Relaxed crystal structures

Dy2V2O7 (Fd-3m), relaxed in r2SCAN:
{"group": "Fd-3m", "origin": 2, "cell": {"a": 9.989}, "sites": [["Dy", "16c", 0, 0, 0], ["V", "16d", 0.5, 0.5, 0.5], ["O", "8a", 0.125, 0.125, 0.125], ["O", "48f", 0.42, 0.125, 0.125]]}

CaMn3V4O12 (C2/m), relaxed in r2SCAN+U:
{"group": "C2/m", "cell": {"a": 10.417, "b": 7.455, "c": 7.36, "beta": 134.71}, "sites": [["Ca", "2a", 0, 0, 0], ["Mn", "2b", 0, 0.5, 0], ["Mn", "2c", 0, 0, 0.5], ["Mn", "2d", 0, 0.5, 0.5], ["V", "4e", 0.25, 0.25, 0], ["V", "4f", 0.25, 0.25, 0.5], ["O", "4i", 0.3083, 0, 0.129], ["O", "4i", 0.3106, 0, 0.4937], ["O", "8j", 0.0026, 0.1786, 0.3067], ["O", "8j", 0.1824, 0.3032, 0.1745]]}

CaMn3Ti4O12 (Im-3), relaxed in r2SCAN:
{"group": "Im-3", "cell": {"a": 7.497}, "sites": [["Ca", "2a", 0, 0, 0], ["Mn", "6b", 0, 0.5, 0.5], ["Ti", "8c", 0.25, 0.25, 0.25], ["O", "24g", 0, 0.1884, 0.2976]]}
